Relaxed surfaces of AgYF4 (P4/mmm)

Miller indices refer to the conventional cell with roughly a = 3.9 Å, c = 6.0 Å. A slab's termination, or an adsorbate's site, needn't be the most stable one. Unless it was free, the lattice is the bulk crystal's, which may come from another functional.

A (101) slab (5 Ag, 20 F and 5 Y atoms), relaxed in r2SCAN:
30
Lattice="3.8171 0 0 0 6.9864 0 0 0 29.9118" pbc="T T F"
F 0 0.712 7.731
F 1.909 3.472 7.739
Ag 0 4.876 8.445
Y 1.909 1.536 8.67
F 1.909 6.332 9.382
F 0 2.529 9.462
F 1.909 1.369 10.897
F 0 5.212 10.994
Y 1.909 6.24 11.71
Ag 0 2.753 11.862
F 0 0.28 12.43
F 1.909 4.181 12.674
F 1.909 6.3 14.02
F 0 3.163 14.289
Ag 0 0.73 14.956
Y 1.909 4.223 14.956
F 0 5.283 15.623
F 1.909 2.145 15.891
F 1.909 4.265 17.238
F 0 1.179 17.481
Ag 0 5.692 18.05
Y 1.909 2.205 18.202
F 0 3.234 18.918
F 1.909 0.09 19.015
F 0 5.916 20.45
F 1.909 2.114 20.53
Y 1.909 6.91 21.242
Ag 0 3.57 21.466
F 0 0.748 22.18
F 1.909 4.974 22.173

A (100) slab (8 Ag, 32 F and 8 Y atoms), relaxed in r2SCAN:
48
Lattice="3.8171 0 0 0 11.7028 0 0 0 30.5686" pbc="T T F"
Ag 0 5.851 7.699
F 1.909 4.26 7.8
F 1.909 7.443 7.8
F 0 1.936 9.288
F 0 9.767 9.288
Y 1.909 3.174 9.631
Y 1.909 8.529 9.631
F 0 4.395 9.813
F 0 7.308 9.813
Ag 0 0 11.111
F 1.909 1.648 11.36
F 1.909 10.055 11.36
F 1.909 4.176 11.629
F 1.909 7.527 11.629
Ag 0 5.851 11.844
F 0 1.458 13.33
F 0 10.244 13.33
Y 1.909 2.731 13.386
F 0 3.949 13.442
F 0 7.754 13.442
Y 1.909 8.972 13.386
Ag 0 5.851 15.111
F 1.909 4.194 15.221
F 1.909 7.509 15.221
F 1.909 1.657 15.348
F 1.909 10.045 15.348
Ag 0 0 15.458
F 0 1.902 17.126
F 0 9.801 17.126
Y 1.909 3.121 17.182
F 0 4.393 17.238
F 0 7.31 17.238
Y 1.909 8.582 17.182
Ag 0 0 18.725
F 1.909 1.675 18.94
F 1.909 10.027 18.94
F 1.909 4.204 19.209
F 1.909 7.499 19.209
Ag 0 5.851 19.457
F 0 1.457 20.756
F 0 10.246 20.756
Y 1.909 2.677 20.938
Y 1.909 9.026 20.938
F 0 3.916 21.281
F 0 7.787 21.281
F 1.909 1.591 22.769
F 1.909 10.111 22.769
Ag 0 0 22.87

A (102) slab (10 Ag, 40 F and 10 Y atoms), relaxed in r2SCAN with the first 18 atoms held:
60
Lattice="7.6343 0 0 0 9.6188 0 0 0 26.9104" pbc="T T F"
F 0 1.03 12.131
F 3.817 1.03 12.131
Ag 0 3.56 12.294
Ag 3.817 3.56 12.294
F 0 6.09 12.458
F 3.817 6.09 12.458
F 1.909 9.134 13.292
F 5.726 9.134 13.292
Y 1.909 6.854 13.455
Y 5.726 6.854 13.455
F 1.909 4.575 13.619
F 5.726 4.575 13.619
F 0 7.619 14.453
F 3.817 7.619 14.453
Ag 0 0.53 14.616
Ag 3.817 0.53 14.616
F 0 3.06 14.78
F 3.817 3.06 14.78
F 0 2.908 7.726
F 3.817 3.098 7.74
Ag 0 0.446 7.819
F 1.886 5.551 8.667
F 5.748 5.551 8.667
F 1.904 1.135 8.942
F 5.73 1.135 8.942
Y 1.94 3.426 8.934
Y 5.695 3.426 8.934
Ag 0 6.572 9.901
Ag 3.817 6.637 9.864
F 0 4.061 9.951
F 3.817 4.141 9.999
F 0 9.147 10.055
F 3.817 9.099 10.158
F 1.927 2.546 10.989
F 5.707 2.546 10.989
Y 1.928 0.258 11.122
Y 5.706 0.258 11.122
F 1.873 7.611 11.275
F 5.761 7.611 11.275
F 1.944 6.097 15.635
F 5.69 6.097 15.635
Y 1.889 3.832 15.789
Y 5.745 3.832 15.789
F 1.89 1.543 15.921
F 5.745 1.543 15.921
F 0 4.61 16.752
F 3.817 4.561 16.855
F 0 9.567 16.912
F 3.817 0.029 16.96
Ag 0 7.072 17.047
Ag 3.817 7.136 17.009
Y 1.877 0.664 17.976
Y 5.757 0.664 17.976
F 1.913 2.955 17.968
F 5.721 2.955 17.968
F 1.931 8.158 18.243
F 5.703 8.158 18.243
Ag 3.817 3.643 19.092
F 0 0.992 19.17
F 3.817 1.182 19.185

A (001) slab (6 Ag, 24 F and 6 Y atoms), relaxed in r2SCAN with the first 14 atoms held:
36
Lattice="5.3983 0 0 0 5.3983 0 0 0 32.8542" pbc="T T F"
Ag 0 0 13.501
Ag 2.699 2.699 13.501
F 1.35 1.35 15.17
F 4.049 1.35 15.17
F 1.35 4.049 15.17
F 4.049 4.049 15.17
Y 2.699 0 16.427
Y 0 2.699 16.427
F 1.35 1.35 17.684
F 4.049 1.35 17.684
F 1.35 4.049 17.684
F 4.049 4.049 17.684
Ag 0 0 19.353
Ag 2.699 2.699 19.353
Ag 0 0 7.965
F 1.343 1.343 9.319
F 4.055 1.343 9.319
F 1.343 4.055 9.319
F 4.055 4.055 9.319
Y 2.699 0 10.576
Y 0 2.699 10.576
F 1.35 1.35 11.832
F 4.048 1.35 11.832
F 1.35 4.048 11.832
F 4.048 4.048 11.832
F 1.349 1.349 21.022
F 4.049 1.349 21.022
F 1.349 4.049 21.022
F 4.049 4.049 21.022
Y 2.699 0 22.279
Y 0 2.699 22.279
F 1.356 1.356 23.535
F 4.042 1.356 23.535
F 1.356 4.042 23.535
F 4.042 4.042 23.535
Ag 2.699 2.699 24.889
